Relaxed structures from a DFT study of H at the (20-21)[1-210] symmetric tilt grain boundary in hcp Ru

They can include metastable forms and reference structures, such as a clean host or a free molecule. Learned potentials proposed many of the starting structures, and made any amorphous part.

A bicrystal and its third vector (HRu132), relaxed in r2SCAN:
133
Lattice="8.1123 0 0 -4.0562 8.8405 0 0 0 25.0926" pbc="T T T"
Ru 1.35 1.645 0
Ru 4.055 1.644 0
Ru 6.759 1.644 0
Ru -1.354 8.218 0
Ru 1.35 8.219 0
Ru 4.055 8.218 0
Ru -1.353 4.109 1.174
Ru 1.351 4.109 1.174
Ru 4.054 4.109 1.174
Ru -2.706 6.349 1.331
Ru -0.002 6.349 1.331
Ru 2.702 6.349 1.331
Ru 1.35 0 2.204
Ru 4.054 0 2.204
Ru 6.758 0 2.204
Ru -0.001 2.246 2.369
Ru 2.703 2.246 2.369
Ru 5.407 2.246 2.369
Ru -0.002 4.712 3.387
Ru 2.703 4.712 3.387
Ru 5.406 4.712 3.387
Ru -1.354 6.993 3.521
Ru 1.351 6.993 3.521
Ru 4.055 6.993 3.521
Ru -0.002 0.612 4.482
Ru 2.702 0.612 4.481
Ru 5.406 0.612 4.482
Ru 1.35 2.862 4.665
Ru 4.054 2.862 4.664
Ru 6.759 2.862 4.664
Ru -1.354 5.348 5.614
Ru 1.35 5.347 5.615
Ru 4.054 5.348 5.614
Ru -2.706 7.609 5.809
Ru -0.002 7.608 5.809
Ru 2.703 7.608 5.809
Ru 1.35 1.228 6.729
Ru 4.055 1.228 6.726
Ru 6.757 1.228 6.726
Ru -0.002 3.487 6.923
Ru 2.703 3.487 6.923
Ru 5.407 3.486 6.92
Ru -2.706 5.975 7.873
Ru -0.003 5.974 7.873
Ru 2.703 5.974 7.873
Ru -1.353 8.227 8.054
Ru 1.351 8.225 8.053
Ru 4.055 8.227 8.054
Ru -0.004 1.842 9.017
Ru 2.704 1.842 9.017
Ru 5.406 1.843 9.017
Ru -1.356 4.124 9.152
Ru 1.35 4.126 9.152
Ru 4.057 4.124 9.152
Ru -1.355 6.591 10.166
Ru 1.35 6.598 10.161
Ru 4.055 6.591 10.166
Ru -2.705 8.83 10.337
Ru -0.002 8.836 10.337
Ru 2.703 8.836 10.337
Ru 1.35 2.466 11.192
Ru 4.06 2.484 11.209
Ru 6.752 2.485 11.209
Ru -0.016 4.743 11.348
Ru 2.717 4.744 11.348
Ru 5.406 4.726 11.37
Ru -0.005 0.612 12.547
Ru 2.706 0.612 12.547
Ru 5.407 0.613 12.547
H 1.351 3.8 12.544
Ru -2.706 7.191 12.545
Ru -0.004 7.185 12.546
Ru 2.705 7.185 12.545
Ru -0.015 4.745 13.746
Ru 2.717 4.745 13.745
Ru 5.407 4.728 13.724
Ru 1.351 2.466 13.9
Ru 4.061 2.485 13.883
Ru 6.754 2.485 13.883
Ru -2.706 8.831 14.755
Ru -0.002 8.836 14.755
Ru 2.703 8.836 14.755
Ru -1.354 6.592 14.928
Ru 1.351 6.599 14.932
Ru 4.056 6.592 14.927
Ru -1.355 4.124 15.941
Ru 1.351 4.126 15.941
Ru 4.057 4.124 15.941
Ru -0.003 1.841 16.075
Ru 2.705 1.841 16.075
Ru 5.407 1.842 16.075
Ru -1.354 8.227 17.039
Ru 1.35 8.226 17.04
Ru 4.054 8.227 17.039
Ru -2.705 5.976 17.22
Ru -0.002 5.975 17.22
Ru 2.703 5.975 17.22
Ru -0.002 3.487 18.17
Ru 2.703 3.487 18.17
Ru 5.407 3.487 18.173
Ru 1.351 1.228 18.363
Ru 4.056 1.228 18.366
Ru 6.758 1.228 18.366
Ru -2.706 7.61 19.284
Ru -0.002 7.609 19.284
Ru 2.703 7.609 19.284
Ru -1.353 5.348 19.478
Ru 1.351 5.348 19.477
Ru 4.055 5.348 19.478
Ru 1.351 2.862 20.428
Ru 4.054 2.861 20.429
Ru 6.759 2.861 20.429
Ru -0.001 0.612 20.611
Ru 2.703 0.612 20.611
Ru 5.407 0.611 20.61
Ru -1.354 6.994 21.573
Ru 1.35 6.994 21.572
Ru 4.055 6.994 21.573
Ru -0.002 4.712 21.705
Ru 2.703 4.712 21.705
Ru 5.407 4.712 21.705
Ru -0.002 2.246 22.723
Ru 2.702 2.246 22.723
Ru 5.406 2.246 22.723
Ru 1.351 0 22.889
Ru 4.055 0 22.889
Ru 6.759 0 22.889
Ru -2.706 6.349 23.762
Ru -0.002 6.349 23.762
Ru 2.702 6.349 23.762
Ru -1.353 4.109 23.918
Ru 1.351 4.109 23.918
Ru 4.054 4.109 23.918

A bicrystal and its third vector (HRu44), relaxed in r2SCAN:
45
Lattice="2.7041 0 0 -1.352 8.8405 0 0.0001 -0.0001 25.1296" pbc="T T T"
Ru 1.351 1.643 0
Ru 1.351 8.22 0
Ru 1.351 4.111 1.174
Ru -0.001 6.35 1.33
Ru 1.351 0 2.206
Ru -0.001 2.247 2.369
Ru -0.001 4.714 3.391
Ru 1.351 6.995 3.519
Ru -0.001 0.613 4.484
Ru 1.351 2.862 4.661
Ru 1.351 5.349 5.617
Ru -0.001 7.61 5.807
Ru 1.351 1.232 6.728
Ru -0.001 3.487 6.92
Ru -0.001 5.979 7.875
Ru 1.351 8.233 8.049
Ru -0.001 1.844 9.02
Ru 1.351 4.129 9.153
Ru 1.351 6.604 10.158
Ru -0.001 8.834 10.343
Ru 1.351 2.464 11.199
Ru -0.001 4.763 11.341
Ru -0.001 0.603 12.565
H 1.353 3.813 12.565
Ru -0.001 7.181 12.565
Ru -0.001 4.763 13.79
Ru 1.351 2.465 13.931
Ru -0.001 8.834 14.787
Ru 1.351 6.605 14.972
Ru 1.352 4.13 15.977
Ru 0 1.845 16.109
Ru 1.352 8.234 17.081
Ru 0 5.98 17.255
Ru 0 3.487 18.21
Ru 1.352 1.233 18.402
Ru -0.001 7.611 19.323
Ru 1.352 5.35 19.513
Ru 1.352 2.863 20.469
Ru -0.001 0.614 20.646
Ru 1.352 6.996 21.61
Ru 0 4.715 21.739
Ru 0 2.248 22.762
Ru 1.351 0.001 22.923
Ru -0.001 6.352 23.799
Ru 1.352 4.113 23.957
